Relaxed structures from a DFT study of Nb in place of Li at the 180° domain wall on (11-20) in R3c LiNbO3

They can include metastable forms and reference structures, such as a clean host or a free molecule. Learned potentials proposed many of the starting structures, and made any amorphous part.

The defect with the wall at one place (Li43Nb45O132, charge +4), relaxed in r2SCAN+rVV10:
220
Lattice="9.2254 2.9541 0 -9.2254 5.9081 0 4.6119 1.4767 28.1051" pbc="T T T"
O -1.542 2.23 0.304
O 3.086 4.877 0.342
O -6.155 5.199 0.293
O -1.524 7.83 0.341
O 3.171 2.025 0.639
O -1.439 4.976 0.633
Nb -2.815 3.537 1.335
Nb 4.126 3.507 1.276
Li 0.214 3.571 1.341
Li 7.076 3.557 1.325
Nb -7.411 6.465 1.315
Li -4.413 6.525 1.322
Nb -0.504 6.464 1.298
Li 2.483 6.526 1.327
O 0.871 7.922 1.945
O 5.489 4.978 1.95
O 5.483 2.267 2.204
O 0.87 5.225 2.2
O 0.877 1.917 2.259
O -3.74 4.888 2.261
O -1.42 3.389 2.825
O -6.037 6.341 2.832
O 3.196 3.746 2.925
O -1.425 6.685 2.931
O 7.8 3.492 3.173
O 3.189 6.455 3.176
Nb -0.521 2.032 3.827
Li 2.492 2.074 3.822
Nb -5.144 4.994 3.844
Li -2.124 5.023 3.841
Nb 1.79 4.987 3.848
Li 4.769 4.995 3.834
Li 0.165 7.947 3.839
Nb -2.833 7.95 3.858
O 0.887 3.482 4.494
O -3.73 6.439 4.502
O 0.881 0.771 4.736
O -3.728 3.73 4.731
O 5.51 3.396 4.829
O 0.901 6.345 4.83
O 3.205 4.869 5.392
O -1.407 7.822 5.388
O -1.417 2.255 5.482
O -6.033 5.206 5.494
O 3.19 2.006 5.72
O -1.421 4.959 5.722
Nb -2.829 3.501 6.368
Li 0.192 3.546 6.377
Nb 4.089 3.513 6.366
Li 7.087 3.516 6.382
Nb -7.446 6.462 6.374
Li -4.419 6.502 6.383
Nb -0.515 6.465 6.36
Li 2.467 6.465 6.383
O 5.498 4.97 7.045
O 0.884 7.927 7.047
O 5.5 2.259 7.291
O 0.887 5.213 7.294
O 0.889 1.909 7.395
O -3.724 4.859 7.391
O -1.43 3.402 7.963
O 3.178 3.743 8.018
O -6.042 6.358 7.966
O -1.432 6.698 8.014
O 7.799 3.494 8.274
O 3.183 6.448 8.274
Nb -0.497 2.052 8.882
Li 2.514 2.096 8.887
Nb -5.106 5.004 8.875
Li -2.094 5.05 8.883
Nb 1.814 4.98 8.939
Li 4.774 5.031 8.889
Nb -2.794 7.931 8.93
Li 0.162 7.986 8.891
O 0.869 3.492 9.589
O -3.739 6.445 9.585
O 5.396 3.394 9.874
O 9.998 3.702 9.924
O 0.783 6.35 9.881
O 5.389 6.655 9.915
O 3.087 4.818 10.528
O -1.523 7.771 10.531
O 7.728 5.148 10.566
O 3.119 8.102 10.567
O 2.994 2.088 10.861
O -1.615 5.039 10.862
Nb -2.601 3.531 11.382
Nb -7.208 6.48 11.386
Li 1.36 3.537 11.521
Li 8.278 3.494 11.502
Nb 4.342 3.583 11.462
Li 3.66 6.443 11.506
Li -3.254 6.495 11.515
Nb -0.273 6.545 11.471
O 5.274 5.074 12.156
O 0.668 8.026 12.17
O 0.699 1.877 12.444
O -3.917 4.837 12.434
O 5.253 2.223 12.506
O 0.634 5.175 12.516
O 2.954 3.711 13.052
O -1.661 6.655 13.051
O -1.679 3.321 13.163
O -6.288 6.3 13.165
O 7.581 3.59 13.394
O 2.957 6.553 13.399
Li -0.991 5.007 13.935
Li 3.659 2.094 13.963
Nb 2.041 5.045 14
Li 5.938 5.065 13.973
Nb 8.919 5.128 13.97
Nb -2.568 7.996 14.001
Li 1.304 8.014 14.022
Nb 4.302 8.097 13.963
O 0.607 3.623 14.731
O -3.993 6.58 14.729
O 5.262 3.424 14.959
O 0.631 6.372 14.987
O 5.194 6.663 15.046
O 9.786 3.703 15.1
O 7.507 5.19 15.648
O 2.894 8.155 15.641
O 2.888 4.845 15.716
O -1.7 7.817 15.705
O 2.939 2.164 15.899
O -1.712 5.085 15.908
Nb 11.198 3.645 16.426
Nb -0.422 6.41 16.506
Nb 6.484 6.481 16.465
Nb 4.339 3.611 16.55
Li 8.182 3.561 16.558
Li 1.315 3.658 16.574
Li 3.474 6.54 16.588
Li -3.367 6.606 16.614
O 5.187 5.145 17.309
O 0.572 8.062 17.405
O 9.821 4.908 17.546
O 5.184 7.877 17.497
O 5.148 2.272 17.595
O 0.553 5.242 17.614
O 2.885 3.719 18.169
O 7.488 6.433 18.234
O -1.766 6.73 18.163
O 2.752 9.243 18.276
O 7.493 3.68 18.485
O 2.763 6.656 18.544
Nb 8.737 5.249 19.026
Li 3.608 2.109 19.165
Nb 6.588 2.157 19.172
Nb 1.981 4.932 19.196
Li 5.795 5.058 19.209
Li -1.087 5.184 19.164
Nb 4.384 8.029 19.15
Nb 1.293 8.067 19.187
O -4.059 6.609 19.841
O 0.563 3.683 19.852
O 0.57 6.497 20.007
O 5.163 3.4 20.063
O 9.776 3.662 20.066
O 5.176 6.686 20.137
O 2.751 8.201 20.643
O 7.507 5.234 20.713
O 2.896 4.914 20.799
O -1.717 7.858 20.784
O 2.869 2.167 21.033
O -1.712 5.136 21.037
Li 8.167 3.643 21.719
Li -3.38 6.543 21.747
Li 3.596 6.576 21.731
Li 1.266 3.606 21.772
Nb 4.327 3.589 21.764
Nb 6.64 6.571 21.76
Nb 11.195 3.725 21.878
Nb -0.42 6.558 21.916
O 5.233 5.108 22.375
O 0.609 8.061 22.363
O 9.788 4.853 22.593
O 5.192 7.811 22.608
O 5.217 2.244 22.697
O 0.605 5.213 22.671
O 2.891 3.73 23.246
O -1.722 6.67 23.293
O 7.55 6.367 23.361
O 2.959 9.344 23.384
O 7.533 3.626 23.593
O 2.915 6.601 23.606
Li 3.65 2.164 24.308
Li 5.903 5.049 24.298
Li -0.953 5.054 24.341
Nb 2.045 5.091 24.302
Li 1.333 7.951 24.34
Nb 4.364 7.995 24.325
Nb 6.585 2.207 24.369
Nb 8.905 5.047 24.384
O 0.647 3.594 24.909
O -3.952 6.55 24.939
O 5.235 3.358 25.164
O 0.621 6.281 25.166
O 9.88 3.705 25.258
O 5.268 6.652 25.269
O 7.568 5.163 25.831
O 2.955 8.131 25.825
O 2.992 4.835 25.891
O -1.623 7.796 25.895
O 12.196 5.079 26.152
O 7.582 8.023 26.165
Li 1.348 3.509 26.81
Li 8.28 3.522 26.831
Li -3.231 6.468 26.82
Li 3.619 6.492 26.801
Nb 2.043 9.498 26.843
Nb 4.303 3.55 26.944
Nb -0.271 6.498 26.891
Nb 6.621 6.568 26.877
O 5.297 5.048 27.472
O 0.687 8.008 27.461
O 5.405 2.203 27.756
O 10.006 4.825 27.794
O 0.799 5.158 27.765
O 5.395 7.78 27.79

The defect with the wall at one place (Li43Nb45O132, charge +4), relaxed in r2SCAN+rVV10:
220
Lattice="9.2254 2.9541 0 -9.2254 5.9081 0 4.6119 1.4767 28.1051" pbc="T T T"
O -1.588 2.3 0.312
O -6.204 5.254 0.315
O 2.996 4.923 0.35
O -1.62 7.877 0.351
O 3.114 2.078 0.646
O -1.495 5.03 0.646
Nb -2.844 3.534 1.245
Nb 4.099 3.587 1.166
Nb -0.518 6.546 1.17
Nb 1.77 0.574 1.254
Li 0.139 3.58 1.305
Li 7.064 3.629 1.29
Li -4.476 6.532 1.3
Li 2.446 6.578 1.287
O 5.45 4.997 1.94
O 0.831 7.953 1.954
O 5.416 2.28 2.218
O 0.799 5.24 2.228
O 0.864 1.942 2.3
O -3.755 4.895 2.291
O -1.456 3.407 2.837
O -6.066 6.371 2.835
O 3.178 3.796 2.947
O -1.438 6.726 2.95
O 7.767 3.518 3.184
O 3.143 6.481 3.177
Li 2.488 2.11 3.719
Li -2.162 5.023 3.746
Nb -2.804 7.881 3.746
Nb -0.544 2.073 3.784
Nb 1.805 4.943 3.754
Nb -5.159 5.029 3.784
Li 4.786 5.007 3.757
Li 0.196 7.965 3.807
O 0.891 3.494 4.515
O -3.734 6.446 4.513
O -3.764 3.693 4.744
O 0.868 0.746 4.771
O 5.53 3.408 4.83
O 0.938 6.369 4.883
O 3.217 4.882 5.432
O -1.395 7.824 5.426
O -1.389 2.272 5.501
O -6.026 5.209 5.489
O 3.211 2.032 5.692
O -1.441 4.952 5.682
Nb 4.24 3.59 6.248
Nb -0.474 6.426 6.209
Nb 1.92 0.706 6.289
Nb -2.841 3.505 6.334
Li 2.542 6.512 6.342
Li 0.182 3.459 6.358
Li 7.247 3.532 6.373
Li -4.362 6.418 6.398
O 5.537 4.926 7.094
O 0.927 7.917 7.188
O 5.539 2.194 7.281
O 0.903 5.161 7.33
O 0.946 1.876 7.398
O -3.649 4.846 7.38
O -5.959 6.296 7.947
O -1.386 3.399 7.952
O 3.237 3.638 8.018
O -1.254 6.736 8.06
O 7.962 3.415 8.329
O 3.231 6.391 8.268
Nb 1.988 4.822 8.809
Li 2.584 1.932 8.949
Nb 6.34 2.041 8.934
Li -2.111 5.009 8.947
Nb -0.482 2.185 8.978
Nb -5.09 4.96 8.955
Li 4.929 5.013 8.995
Nb 0.205 7.911 8.97
O 0.936 3.434 9.636
O -3.667 6.416 9.624
O 10.155 3.573 9.791
O 5.561 6.671 9.846
O 5.549 3.385 9.921
O 0.948 6.409 9.85
O -1.252 7.779 10.427
O 3.219 4.836 10.496
O 7.829 5.157 10.582
O 3.217 8.12 10.569
O 3.211 1.981 10.821
O -1.371 4.95 10.816
Nb 4.085 3.5 11.543
Li 7.128 3.494 11.514
Li 2.557 6.427 11.501
Li -4.348 6.481 11.53
Nb 6.397 6.481 11.547
Li 0.235 3.51 11.555
Nb -0.471 6.345 11.661
Nb 1.919 9.42 11.7
O 0.891 7.918 12.149
O 5.491 4.962 12.159
O 5.532 2.259 12.391
O 0.936 5.216 12.376
O 0.894 1.903 12.455
O -3.718 4.872 12.48
O -1.392 3.387 13.029
O 3.175 3.704 13.145
O -6.004 6.355 13.077
O -1.46 6.635 13.167
O 7.809 3.47 13.389
O 3.191 6.444 13.376
Li 2.452 2.063 14.124
Nb 6.359 2.076 14.108
Li -2.151 4.953 14.091
Li 4.821 5.021 14.08
Nb 8.679 4.979 14.085
Li 0.165 8.028 14.121
Nb 1.819 5.023 14.166
Nb 4.139 7.864 14.152
O 0.852 3.522 14.692
O -3.774 6.474 14.722
O 10.104 3.79 14.95
O 5.489 6.711 14.947
O 0.845 6.365 15.041
O 5.457 3.419 15.052
O 3.156 4.908 15.615
O -1.456 7.848 15.608
O 7.732 5.236 15.673
O 3.121 8.182 15.678
O 3.142 2.048 15.947
O -1.471 4.992 15.934
Li 0.15 3.608 16.592
Li 7.105 3.581 16.583
Nb -0.545 6.481 16.626
Li 2.443 6.549 16.613
Li -4.496 6.558 16.602
Nb 4.103 3.503 16.659
Nb 10.994 3.574 16.674
Nb 6.421 6.522 16.726
O 0.813 7.971 17.244
O 5.428 5.022 17.255
O 9.925 4.913 17.548
O 5.318 7.867 17.539
O 5.328 2.29 17.573
O 0.718 5.246 17.577
O 3.027 3.717 18.23
O 7.654 6.363 18.192
O -1.589 6.672 18.229
O 3.042 9.303 18.181
O 7.552 3.618 18.521
O 2.941 6.569 18.526
Li 3.63 2.07 19.215
Nb 6.616 2.131 19.185
Li -0.964 5.038 19.213
Li 5.897 5.024 19.228
Nb 1.986 5.087 19.164
Nb 8.927 5.059 19.224
Li 1.3 7.978 19.211
Nb 4.297 8.037 19.203
O 0.623 3.617 19.838
O -3.985 6.58 19.833
O 5.242 3.369 20.089
O 9.851 3.706 20.15
O 0.629 6.328 20.092
O 5.234 6.677 20.147
O 7.531 5.206 20.713
O 2.922 8.161 20.719
O 2.916 4.849 20.813
O -1.689 7.817 20.819
O 2.922 2.139 21.064
O -1.689 5.102 21.061
Li 1.342 3.6 21.722
Nb 4.321 3.608 21.736
Li 8.234 3.572 21.729
Li 3.619 6.521 21.71
Li -3.279 6.555 21.727
Nb -0.282 6.553 21.746
Nb 6.632 6.563 21.715
Nb 2.029 9.509 21.732
O 5.224 5.112 22.383
O 0.616 8.063 22.39
O 9.839 4.864 22.62
O 5.23 7.823 22.624
O 5.21 2.25 22.718
O 0.601 5.199 22.718
O 2.906 3.726 23.28
O -1.707 6.681 23.277
O 7.529 6.34 23.37
O 2.919 9.297 23.382
O 7.532 3.635 23.61
O 2.921 6.588 23.609
Nb 6.626 2.129 24.248
Li 3.643 2.129 24.271
Li 5.919 5.049 24.266
Li -0.976 5.079 24.271
Nb 2.021 5.082 24.254
Nb 8.939 5.093 24.257
Li 1.304 8.001 24.273
Nb 4.331 8.041 24.262
O 0.613 3.624 24.933
O -3.999 6.576 24.936
O 5.224 3.382 25.183
O 0.611 6.334 25.181
O 9.834 3.735 25.28
O 5.221 6.686 25.284
O 2.933 4.852 25.907
O 7.54 5.193 25.852
O -1.683 7.804 25.904
O 2.926 8.144 25.854
O 12.153 5.1 26.163
O 7.537 8.055 26.163
Li 8.204 3.546 26.772
Li 1.336 3.564 26.778
Nb 4.296 3.615 26.826
Li -3.276 6.518 26.78
Li 3.595 6.5 26.776
Nb 6.607 6.543 26.77
Nb -0.322 6.573 26.819
Nb 1.991 9.499 26.764
O 5.241 5.102 27.478
O 0.625 8.057 27.475
O 5.328 2.244 27.77
O 9.947 4.893 27.805
O 0.714 5.2 27.764
O 5.338 7.846 27.813

The defect with the wall at one place (Li43Nb45O132, charge +4), relaxed in r2SCAN+rVV10:
220
Lattice="9.2254 2.9541 0 -9.2254 5.9081 0 4.6119 1.4767 28.1051" pbc="T T T"
O -1.581 2.286 0.307
O 3.026 4.917 0.346
O -6.19 5.236 0.302
O -1.587 7.871 0.346
O 3.121 2.061 0.631
O -1.494 5.019 0.633
Nb 4.088 3.558 1.213
Nb -0.525 6.512 1.212
Nb 1.774 0.574 1.279
Nb -2.828 3.513 1.27
Li 0.164 3.585 1.299
Li 7.048 3.602 1.29
Li -4.444 6.54 1.301
Li 2.429 6.558 1.286
O 0.843 7.951 1.95
O 5.452 4.994 1.951
O 5.42 2.283 2.208
O 0.807 5.236 2.209
O 0.842 1.944 2.269
O -3.771 4.895 2.27
O -1.458 3.424 2.834
O -6.071 6.378 2.832
O 3.166 3.784 2.93
O -1.443 6.743 2.932
O 7.751 3.533 3.17
O 3.135 6.487 3.167
Nb -0.547 2.071 3.779
Li 2.477 2.108 3.791
Nb -5.15 5.021 3.763
Nb 1.77 4.976 3.791
Li 4.75 4.985 3.801
Li -2.136 5.064 3.783
Nb -2.844 7.932 3.793
Li 0.134 7.941 3.796
O 0.871 3.492 4.497
O -3.742 6.446 4.495
O 0.84 0.768 4.733
O -3.773 3.721 4.731
O 5.496 3.396 4.844
O 0.884 6.351 4.845
O 3.183 4.894 5.397
O -1.431 7.846 5.405
O -1.423 2.286 5.488
O -6.036 5.238 5.486
O 3.157 2.031 5.726
O -1.451 4.983 5.723
Nb -2.835 3.493 6.313
Li 0.189 3.546 6.343
Nb 4.093 3.542 6.302
Li 7.074 3.544 6.344
Nb -7.441 6.429 6.308
Li -4.428 6.501 6.336
Nb -0.512 6.493 6.298
Li 2.47 6.488 6.348
O 5.499 4.975 7.04
O 0.882 7.928 7.055
O 5.478 2.248 7.315
O 0.865 5.204 7.316
O 0.888 1.902 7.404
O -3.735 4.864 7.395
O -1.442 3.415 7.972
O 3.2 3.783 8.02
O -6.057 6.383 7.972
O -1.421 6.703 8.025
O 7.782 3.508 8.279
O 3.161 6.473 8.294
Nb -0.481 2.073 8.815
Li 2.536 2.139 8.795
Nb -5.107 5.042 8.826
Li -2.124 5.041 8.828
Li 4.76 5 8.84
Nb 1.824 4.969 8.903
Nb -2.761 7.898 8.879
Li 0.176 7.943 8.902
O 0.878 3.48 9.593
O -3.737 6.441 9.598
O 5.428 3.402 9.888
O 0.807 6.343 9.924
O 5.379 6.628 9.891
O 9.956 3.66 9.956
O -1.489 7.776 10.548
O 3.091 4.804 10.568
O 7.723 5.157 10.565
O 3.113 8.124 10.569
O 3.008 2.099 10.816
O -1.635 5.013 10.814
Nb 6.518 6.366 11.343
Nb -7.208 6.521 11.313
Nb 4.36 3.561 11.42
Nb -0.425 6.359 11.383
Li 8.262 3.49 11.476
Li 1.353 3.569 11.503
Li -3.354 6.509 11.531
Li 3.461 6.461 11.522
O 5.297 5.071 12.213
O 0.676 8.02 12.296
O -3.937 4.835 12.403
O 0.686 1.885 12.455
O 5.209 2.208 12.499
O 0.629 5.201 12.528
O -1.688 6.693 13.038
O -1.65 3.433 13.129
O 2.957 3.682 13.059
O -6.387 6.227 13.193
O 7.559 3.633 13.378
O 2.833 6.609 13.455
Nb 8.798 5.211 13.919
Li 3.653 2.053 14.049
Nb 6.623 2.123 14.036
Nb 4.441 7.991 14.03
Nb 2.015 4.891 14.066
Li 5.86 5.025 14.119
Li -1.02 5.141 14.052
Nb 1.354 8.028 14.088
O -4.005 6.565 14.733
O 0.619 3.637 14.758
O 0.617 6.47 14.915
O 5.218 3.37 14.96
O 9.822 3.616 14.969
O 5.207 6.643 15.043
O 7.545 5.205 15.603
O 2.793 8.168 15.563
O 2.914 4.879 15.7
O -1.699 7.82 15.673
O 2.902 2.143 15.925
O -1.676 5.109 15.926
Nb 4.347 3.585 16.638
Li 8.172 3.61 16.616
Li -3.364 6.545 16.636
Nb 6.666 6.548 16.633
Li 3.606 6.55 16.62
Li 1.294 3.609 16.662
Nb 11.22 3.703 16.756
Nb -0.407 6.554 16.806
O 5.248 5.097 17.267
O 0.61 8.056 17.265
O 9.807 4.85 17.486
O 5.217 7.809 17.499
O 5.215 2.24 17.596
O 0.609 5.207 17.573
O 2.906 3.725 18.155
O -1.717 6.673 18.196
O 7.547 6.358 18.253
O 2.956 9.334 18.28
O 7.519 3.629 18.5
O 2.912 6.603 18.503
Li 3.638 2.146 19.212
Li -0.977 5.039 19.239
Nb 2.052 5.075 19.185
Li 5.917 5.061 19.181
Li 1.345 7.966 19.22
Nb 4.378 7.985 19.196
Nb 6.582 2.191 19.259
Nb 8.925 5.045 19.25
O 0.626 3.611 19.805
O -3.976 6.562 19.835
O 5.208 3.379 20.07
O 9.857 3.706 20.136
O 0.596 6.313 20.058
O 5.248 6.651 20.151
O 7.548 5.193 20.727
O 2.937 8.152 20.72
O 2.942 4.88 20.803
O -1.675 7.834 20.813
O 2.915 2.151 21.059
O -1.696 5.097 21.072
Li 1.338 3.557 21.742
Nb -0.254 6.522 21.747
Li 3.639 6.542 21.738
Nb 2.063 9.487 21.738
Nb 4.316 3.578 21.806
Li 8.279 3.573 21.769
Li -3.269 6.505 21.752
Nb 6.651 6.55 21.765
O 5.25 5.087 22.388
O 0.638 8.047 22.373
O 9.841 4.838 22.624
O 5.232 7.788 22.629
O 5.235 2.224 22.699
O 0.625 5.176 22.698
O 2.922 3.726 23.268
O -1.685 6.679 23.266
O 7.559 6.346 23.382
O 2.948 9.301 23.377
O 7.538 3.63 23.615
O 2.926 6.583 23.609
Li 3.65 2.117 24.301
Li 5.946 5.022 24.306
Li -0.96 5.081 24.29
Nb 2.022 5.098 24.295
Nb 8.967 5.064 24.285
Nb -2.566 8.024 24.277
Li 1.313 7.989 24.291
Nb 4.342 8.02 24.297
O 0.647 3.604 24.935
O -3.969 6.56 24.932
O 5.231 3.353 25.176
O 0.622 6.307 25.174
O 9.851 3.71 25.282
O 5.237 6.666 25.281
O 7.553 5.189 25.846
O 2.943 8.143 25.845
O 2.965 4.848 25.901
O -1.646 7.802 25.902
O 12.162 5.095 26.162
O 7.551 8.048 26.156
Li 1.348 3.53 26.801
Li 8.232 3.549 26.786
Nb 4.321 3.585 26.843
Li -3.271 6.486 26.802
Li 3.627 6.501 26.794
Nb 6.625 6.545 26.799
Nb 2.008 9.502 26.803
Nb -0.307 6.54 26.864
O 5.264 5.077 27.475
O 0.654 8.028 27.474
O 5.35 2.222 27.762
O 9.964 4.862 27.808
O 0.737 5.175 27.76
O 5.352 7.818 27.81

The defect with the wall at one place (Li43Nb45O132, charge +4), relaxed in r2SCAN+rVV10:
220
Lattice="9.2254 2.9541 0 -9.2254 5.9081 0 4.6119 1.4767 28.1051" pbc="T T T"
O -1.582 2.284 0.306
O -6.189 5.232 0.3
O 3.021 4.918 0.352
O -1.593 7.873 0.35
O 3.116 2.062 0.632
O -1.501 5.019 0.633
Nb 4.085 3.558 1.211
Nb -0.533 6.512 1.217
Nb 1.762 0.586 1.291
Nb -2.835 3.517 1.277
Li 0.148 3.58 1.304
Li 7.049 3.605 1.294
Li -4.46 6.537 1.304
Li 2.42 6.564 1.287
O 0.839 7.949 1.948
O 5.447 4.993 1.952
O 5.407 2.282 2.212
O 0.794 5.236 2.212
O 0.834 1.944 2.265
O -3.779 4.895 2.267
O -1.464 3.426 2.83
O -6.076 6.378 2.827
O 3.156 3.789 2.936
O -1.453 6.746 2.936
O 7.737 3.533 3.174
O 3.12 6.489 3.169
Nb -0.573 2.073 3.802
Li 2.465 2.107 3.792
Nb -5.163 5.019 3.77
Nb 1.762 4.972 3.788
Li 4.751 4.989 3.802
Li -2.148 5.062 3.786
Nb -2.861 7.936 3.798
Li 0.125 7.949 3.789
O 0.858 3.494 4.496
O -3.755 6.448 4.499
O 0.827 0.77 4.727
O -3.787 3.723 4.726
O 5.475 3.395 4.851
O 0.867 6.35 4.853
O 3.16 4.906 5.41
O -1.451 7.857 5.416
O -1.442 2.294 5.482
O -6.055 5.247 5.478
O 3.142 2.041 5.727
O -1.466 4.992 5.728
Nb -2.883 3.534 6.339
Li 0.145 3.55 6.338
Nb 4.068 3.557 6.309
Li 7.047 3.576 6.331
Nb -7.464 6.447 6.313
Li -4.471 6.485 6.347
Nb -0.525 6.506 6.289
Li 2.46 6.51 6.351
O 5.489 4.974 7.041
O 0.873 7.932 7.057
O 5.458 2.24 7.315
O 0.844 5.2 7.333
O 0.872 1.922 7.384
O -3.763 4.872 7.386
O -1.447 3.419 7.955
O 3.201 3.776 8.044
O -6.065 6.38 7.958
O -1.412 6.703 8.042
O 7.761 3.515 8.271
O 3.142 6.472 8.295
Nb -0.512 2.07 8.805
Li 2.508 2.118 8.82
Li -2.158 5.033 8.841
Nb -5.184 5.043 8.886
Nb 1.79 4.961 8.904
Li 4.754 4.985 8.856
Nb -2.782 7.88 8.851
Li 0.2 7.916 8.933
O 0.887 3.466 9.609
O -3.73 6.426 9.589
O 5.439 6.643 9.831
O 10.047 3.682 9.866
O 5.525 3.377 9.959
O 0.912 6.33 10.012
O 3.198 4.848 10.543
O -1.4 7.81 10.515
O 7.786 5.23 10.575
O 3.15 8.192 10.601
O 3.153 2.035 10.824
O -1.488 4.961 10.789
Nb 6.445 6.416 11.345
Nb 1.889 0.733 11.366
Li 0.234 3.545 11.442
Li 7.348 3.522 11.411
Nb 4.287 3.584 11.416
Nb -0.504 6.421 11.42
Li -4.284 6.516 11.415
Li 2.529 6.489 11.409
O 5.457 5.007 12.203
O 0.813 7.981 12.28
O -3.827 4.871 12.399
O 0.746 1.894 12.464
O 5.316 2.208 12.497
O 0.721 5.203 12.52
O -1.51 3.425 13.078
O 3.102 3.652 13.104
O -1.551 6.676 13.09
O -6.302 6.209 13.195
O 7.582 3.602 13.394
O 2.877 6.579 13.466
Nb 2.031 4.831 14.015
Nb 8.768 5.166 14
Nb -2.607 7.992 14.025
Nb 4.467 7.956 14.009
Li 3.686 2.002 14.079
Li 5.827 4.967 14.139
Li -0.926 5.116 14.081
Nb 1.413 7.983 14.104
O -3.971 6.523 14.732
O 0.656 3.6 14.756
O 0.649 6.449 14.931
O 5.258 3.329 14.989
O 9.865 3.584 14.962
O 5.236 6.609 15.022
O 7.558 5.191 15.593
O 2.832 8.146 15.569
O 2.926 4.853 15.686
O -1.693 7.788 15.69
O 2.926 2.119 15.925
O -1.648 5.078 15.922
Nb 4.343 3.588 16.639
Li 8.149 3.58 16.634
Li 3.576 6.524 16.607
Li -3.359 6.566 16.642
Li 1.314 3.623 16.659
Nb 6.649 6.574 16.658
Nb 11.229 3.695 16.758
Nb -0.401 6.558 16.806
O 5.26 5.089 17.268
O 0.624 8.049 17.273
O 9.819 4.842 17.483
O 5.235 7.799 17.492
O 5.211 2.239 17.611
O 0.611 5.201 17.581
O 2.906 3.718 18.157
O 7.557 6.348 18.248
O -1.713 6.663 18.199
O 2.967 9.324 18.279
O 7.524 3.623 18.505
O 2.92 6.595 18.499
Li 3.645 2.145 19.211
Li -0.961 5.038 19.24
Li 5.921 5.043 19.189
Nb 2.052 5.071 19.185
Li 1.348 7.958 19.224
Nb 4.373 7.977 19.211
Nb 6.582 2.184 19.259
Nb 8.935 5.034 19.253
O 0.631 3.601 19.809
O -3.969 6.547 19.836
O 5.212 3.369 20.077
O 9.865 3.695 20.134
O 0.601 6.307 20.062
O 5.255 6.641 20.146
O 7.556 5.189 20.725
O 2.946 8.145 20.719
O 2.945 4.875 20.802
O -1.674 7.827 20.814
O 2.918 2.143 21.059
O -1.693 5.09 21.07
Li 1.34 3.554 21.749
Li 3.637 6.533 21.746
Nb 2.064 9.485 21.745
Nb 4.314 3.574 21.814
Li 8.277 3.566 21.774
Li -3.264 6.501 21.759
Nb -0.254 6.517 21.751
Nb 6.657 6.545 21.768
O 5.254 5.083 22.388
O 0.642 8.041 22.373
O 9.845 4.829 22.626
O 5.236 7.781 22.628
O 5.234 2.218 22.702
O 0.625 5.171 22.699
O 2.921 3.724 23.268
O -1.685 6.677 23.265
O 7.564 6.343 23.383
O 2.953 9.298 23.378
O 7.538 3.627 23.616
O 2.926 6.582 23.611
Li 3.65 2.118 24.307
Li 5.944 5.015 24.311
Li -0.959 5.083 24.297
Nb 2.017 5.101 24.304
Nb 8.967 5.058 24.29
Nb -2.568 8.022 24.282
Li 1.308 7.98 24.297
Nb 4.345 8.013 24.298
O 0.65 3.596 24.937
O -3.966 6.552 24.934
O 5.23 3.346 25.178
O 0.62 6.298 25.175
O 9.85 3.704 25.283
O 5.237 6.66 25.282
O 7.554 5.188 25.848
O 2.945 8.141 25.847
O 2.967 4.845 25.901
O -1.643 7.799 25.901
O 12.159 5.091 26.165
O 7.547 8.044 26.158
Li 1.351 3.526 26.806
Li 8.23 3.544 26.79
Li -3.273 6.482 26.809
Li 3.627 6.497 26.799
Nb 6.622 6.542 26.804
Nb 2.007 9.495 26.805
Nb 4.318 3.579 26.852
Nb -0.314 6.534 26.879
O 5.263 5.073 27.477
O 0.653 8.026 27.476
O 5.35 2.216 27.761
O 9.957 4.86 27.81
O 0.738 5.169 27.76
O 5.345 7.813 27.812
